Relaxed structures: P212121 KAs(001) on P4mm BaTiO3(100)

2 cells of KAs(001) on 5 of BaTiO3(100), with [1-10] along [02-1]; the film is strained by −1.6% and −4.0% in the plane and +2.2% along its normal. The learned potential PET-MAD placed the film on the substrate, for up to three pairs of terminations. DFT then relaxed up to 6 Å on each side of the interface, with the rest of the substrate held and the rest of the film rigid, and the same atoms of each slab alone.

The strained slab of P212121 KAs(001) alone (32 As and 32 K atoms), relaxed in r2SCAN+rVV10:
64
Lattice="-7.9523 4.0379 0 -3.9762 -8.0758 0 0 0 35.84" pbc="T T F"
K -4.848 -3.664 6.722
K -6.835 2.391 6.723
As -7.87 -4.28 7.769
As -1.906 -2.261 7.768
K -10.136 -2.051 8.104
K -4.172 -0.031 8.105
As -6.925 -2.097 8.564
As -0.96 -0.079 8.564
As -9.164 -5.409 9.539
As -3.2 -3.391 9.538
K -5.85 -5.45 10.11
K -7.84 0.607 10.109
As -11.178 -4.227 10.373
As -5.213 -2.208 10.372
K -8.219 -3.049 11.569
K -2.257 -1.03 11.567
K -3.332 -4.807 12.452
K -5.32 1.25 12.452
As -6.264 -5.955 13.644
As -8.252 0.102 13.644
K -11.741 -4.045 13.966
K -5.777 -2.026 13.966
As -9.115 -2.013 14.57
As -3.15 0.006 14.57
As -4.911 -4.768 15.382
As -6.899 1.289 15.382
K -8.22 -4.745 15.987
K -2.256 -2.725 15.987
As -2.954 -5.937 16.31
As -4.942 0.12 16.31
K -5.897 -7.072 17.501
K -7.885 -1.015 17.501
K -4.837 -3.364 18.352
K -6.825 2.693 18.352
As -7.866 -4.234 19.546
As -1.902 -2.215 19.546
K -10.34 -2.105 19.867
K -4.376 -0.086 19.867
As -7.006 -2.117 20.469
As -1.042 -0.098 20.469
As -3.258 -3.399 21.282
As -5.246 2.658 21.282
K -5.914 -5.448 21.89
K -7.902 0.609 21.89
As -11.179 -4.254 22.21
As -5.215 -2.235 22.21
K -8.233 -3.121 23.404
K -2.269 -1.102 23.404
K -3.389 -4.74 24.297
K -5.377 1.317 24.297
As -6.292 -5.904 25.484
As -8.28 0.153 25.484
K -11.797 -4.052 25.757
K -5.833 -2.033 25.757
As -9.162 -2.007 26.299
As -3.198 0.011 26.299
As -5.001 -4.786 27.296
As -6.989 1.271 27.296
K -8.447 -4.798 27.789
K -2.483 -2.779 27.789
As -10.861 -1.902 28.07
As -4.897 0.117 28.07
K -7.688 -1.242 29.148
K -1.724 0.777 29.148

The interface (32 As, 25 Ba, 32 K, 75 O and 25 Ti atoms), relaxed in r2SCAN+rVV10:
189
Lattice="-7.9523 4.0379 0 -3.9762 -8.0758 0 0 0 56" pbc="T T F"
O -3.88 -6.147 6.721
O -9.894 -4.188 6.743
O -5.917 -4.189 6.743
O -7.856 -2.109 6.721
O -3.88 -2.109 6.721
O -9.893 -0.151 6.743
O -5.917 -0.151 6.743
O -1.941 -0.151 6.743
O -7.856 1.929 6.721
O -3.88 1.929 6.721
Ti -6.04 -5.98 6.854
Ti -10.016 -1.942 6.854
Ti -6.04 -1.942 6.854
Ti -2.064 -1.942 6.854
Ti -6.04 2.096 6.854
O -5.942 -6.109 8.734
Ba -7.971 -4.029 8.654
Ba -3.995 -4.029 8.654
O -9.918 -2.072 8.734
O -5.942 -2.072 8.734
O -1.966 -2.072 8.734
Ba -7.971 0.009 8.654
Ba -3.995 0.009 8.654
Ba -0.019 0.009 8.654
O -5.942 1.966 8.734
O -3.928 -6.114 10.721
Ti -6.033 -5.975 10.739
O -9.921 -4.141 10.724
O -5.945 -4.141 10.724
O -7.904 -2.076 10.721
O -3.928 -2.076 10.721
Ti -10.009 -1.937 10.739
Ti -6.033 -1.937 10.739
Ti -2.057 -1.937 10.739
O -9.921 -0.103 10.724
O -5.945 -0.103 10.724
O -1.969 -0.103 10.724
O -7.904 1.962 10.721
O -3.928 1.962 10.721
Ti -6.033 2.101 10.739
Ba -3.976 -8.063 12.707
O -5.964 -6.101 12.707
Ba -7.952 -4.025 12.707
Ba -3.976 -4.025 12.707
O -9.94 -2.064 12.707
O -5.964 -2.063 12.707
O -1.988 -2.063 12.707
Ba -7.952 0.013 12.707
Ba -3.976 0.013 12.707
O -5.964 1.974 12.707
O -3.976 -6.101 14.695
Ti -5.964 -5.989 14.695
O -9.94 -4.123 14.695
O -5.964 -4.123 14.695
O -7.952 -2.064 14.695
O -3.976 -2.063 14.695
Ti -9.94 -1.951 14.695
Ti -5.964 -1.951 14.695
Ti -1.988 -1.951 14.695
O -9.94 -0.085 14.695
O -5.964 -0.085 14.695
O -1.988 -0.085 14.695
O -7.952 1.974 14.695
O -3.976 1.974 14.695
Ti -5.964 2.087 14.695
Ba -3.976 -8.063 16.683
O -5.964 -6.101 16.683
Ba -7.952 -4.025 16.683
Ba -3.976 -4.025 16.683
O -9.94 -2.064 16.683
O -5.964 -2.063 16.683
O -1.988 -2.063 16.683
Ba -7.952 0.013 16.683
Ba -3.976 0.013 16.683
O -5.964 1.974 16.683
O -3.976 -6.101 18.671
Ti -5.964 -5.989 18.671
O -9.94 -4.123 18.671
O -5.964 -4.123 18.671
O -7.952 -2.064 18.671
O -3.976 -2.063 18.671
Ti -9.94 -1.951 18.671
Ti -5.964 -1.951 18.671
Ti -1.988 -1.951 18.671
O -9.94 -0.085 18.671
O -5.964 -0.085 18.671
O -1.988 -0.085 18.671
O -7.952 1.974 18.671
O -3.976 1.974 18.671
Ti -5.964 2.087 18.671
Ba -3.978 -8.065 20.624
O -5.977 -6.103 20.646
Ba -7.953 -4.033 20.634
Ba -3.979 -4.016 20.627
O -9.938 -2.072 20.625
O -5.955 -2.061 20.644
Ba -7.954 0.009 20.633
Ba -3.977 0.013 20.647
O -1.984 -2.049 20.658
O -5.96 1.96 20.657
O -3.976 -6.09 22.618
O -7.949 -2.059 22.648
Ti -5.964 -5.982 22.694
O -9.939 -4.135 22.661
O -5.962 -4.102 22.653
Ti -9.965 -1.967 22.652
Ti -5.979 -1.965 22.697
O -3.955 -2.046 22.687
Ti -1.978 -1.931 22.692
O -9.938 -0.06 22.666
O -5.966 -0.068 22.692
O -1.977 -0.055 22.687
O -7.952 1.979 22.664
Ti -5.985 2.039 22.695
O -3.972 1.977 22.72
Ba -11.885 -4.01 24.506
Ba -7.993 -4.03 24.542
Ba -3.913 -3.942 24.505
O -9.971 -2.095 24.505
O -5.887 -6.054 24.598
O -5.985 -2.115 24.573
O -1.945 -2.024 24.635
Ba -8.029 -0.088 24.554
Ba -3.98 0.029 24.625
O -6.02 1.957 24.625
K -4.925 -5.735 27.033
K -6.554 1.62 27.209
K -1.833 -1.516 27.662
As -9.647 -0.929 27.803
As -3.653 1.171 28.05
K -7.244 -2.977 28.202
As -10.569 -3.176 28.54
As -4.766 -0.937 28.699
As -8.498 0.28 29.637
As -6.314 -5.852 29.809
K -3.762 -3.775 30.204
As -4.288 -7.132 30.406
K -5.667 2.357 30.422
As -6.458 -0.839 30.506
K -3.3 -0.244 31.607
K -9.342 -2.114 31.656
K -6.283 -4.332 32.587
K -8.271 1.725 32.587
As -9.316 -5.203 33.779
As -3.351 -3.184 33.779
K -3.838 -7.113 34.101
K -5.826 -1.056 34.101
As -8.453 -3.088 34.705
As -2.489 -1.069 34.705
As -4.704 -4.371 35.517
As -6.692 1.686 35.517
K -9.347 -0.356 36.122
K -3.383 1.662 36.122
As -6.661 -3.202 36.445
As -0.697 -1.183 36.445
K -9.683 -4.086 37.636
K -3.718 -2.067 37.636
K -4.779 -5.775 38.487
K -6.767 0.282 38.487
As -9.701 -0.867 39.681
As -3.737 1.152 39.681
K -7.227 -2.996 40.002
K -1.263 -0.977 40.002
As -10.562 -2.984 40.604
As -4.597 -0.965 40.604
As -6.357 -5.74 41.416
As -8.345 0.317 41.416
K -3.701 -3.691 42.025
K -5.69 2.366 42.025
As -4.4 -6.904 42.345
As -6.388 -0.847 42.345
K -9.335 -1.981 43.539
K -3.37 0.039 43.539
K -6.227 -4.399 44.432
K -8.215 1.657 44.432
As -9.287 -5.254 45.619
As -3.323 -3.235 45.619
K -3.782 -7.106 45.891
K -5.77 -1.05 45.891
As -8.406 -3.094 46.434
As -2.441 -1.075 46.434
As -4.614 -4.353 47.431
As -6.603 1.704 47.431
K -7.133 -6.36 47.924
K -9.121 -0.303 47.924
As -6.706 -3.199 48.205
As -0.742 -1.18 48.205
K -9.879 -3.859 49.283
K -3.915 -1.84 49.283
